Relaxed point defects in Sc4Bi3Te (Cmmm)

Each is one defect in a periodic cell, named by the atoms that it adds and removes. Nearby atoms may have rearranged, and its site needn't be the most stable one. Unless it was free, the lattice is the bulk crystal's, which may come from another functional.

One interstitial Ne atom (Bi24NeSc32Te8), relaxed in r2SCAN+rVV10 with the lattice free:
65
Lattice="-8.4517 0 -8.4622 16.9034 0 0 0 -11.9313 0" pbc="T T T"
Bi -6.326 -8.952 -8.451
Bi -2.094 -8.952 -8.451
Sc -6.302 -0.006 -8.453
Sc -2.118 -0.006 -8.453
Bi 2.125 -8.952 -8.449
Bi 6.358 -8.952 -8.449
Sc 2.084 -5.956 -8.381
Sc 6.399 -5.956 -8.381
Bi 2.12 -2.977 -8.431
Bi 6.363 -2.977 -8.431
Sc 2.149 -0.006 -8.447
Sc 6.334 -0.006 -8.447
Te -4.21 -5.868 -6.564
Sc -4.21 -9.016 -6.39
Sc -4.21 -2.954 -6.369
Sc 0.039 -8.966 -6.341
Sc 4.241 -8.973 -6.332
Sc 8.444 -8.966 -6.341
Bi -0.006 -5.983 -6.334
Te 4.241 -5.972 -6.303
Bi 8.489 -5.983 -6.334
Sc 0.01 -3.005 -6.331
Sc 4.241 -2.972 -6.319
Sc 8.473 -3.005 -6.331
Bi -4.21 -0.011 -6.327
Te 0.024 -0.022 -6.34
Bi 4.241 -0.007 -6.333
Te 8.459 -0.022 -6.34
Bi -2.01 -9.046 -4.219
Bi 2.138 -8.962 -4.219
Bi 6.345 -8.962 -4.219
Bi 10.493 -9.046 -4.219
Ne -4.21 -7.266 -4.219
Sc 2.107 -5.975 -4.219
Sc 6.376 -5.975 -4.219
Sc -1.991 -5.947 -4.219
Sc 10.474 -5.947 -4.219
Bi -2.114 -3.01 -4.219
Bi 2.122 -2.992 -4.219
Bi 6.361 -2.992 -4.219
Bi 10.597 -3.01 -4.219
Sc -2.09 -0.054 -4.219
Sc 10.573 -0.054 -4.219
Sc 2.152 -0.014 -4.219
Sc 6.331 -0.014 -4.219
Sc 0.039 -8.966 -2.097
Sc 4.241 -8.973 -2.106
Sc 8.444 -8.966 -2.097
Bi -0.006 -5.983 -2.104
Te 4.241 -5.972 -2.135
Bi 8.489 -5.983 -2.104
Sc 0.01 -3.005 -2.107
Sc 4.241 -2.972 -2.119
Sc 8.473 -3.005 -2.107
Sc 12.693 -2.954 -2.069
Te 0.024 -0.022 -2.098
Bi 4.241 -0.007 -2.105
Te 8.459 -0.022 -2.098
Bi 12.693 -0.011 -2.111
Sc 12.693 -9.016 -2.048
Te 12.693 -5.868 -1.874
Sc 2.084 -5.956 -0.057
Sc 6.399 -5.956 -0.057
Bi 2.12 -2.977 -0.007
Bi 6.363 -2.977 -0.007
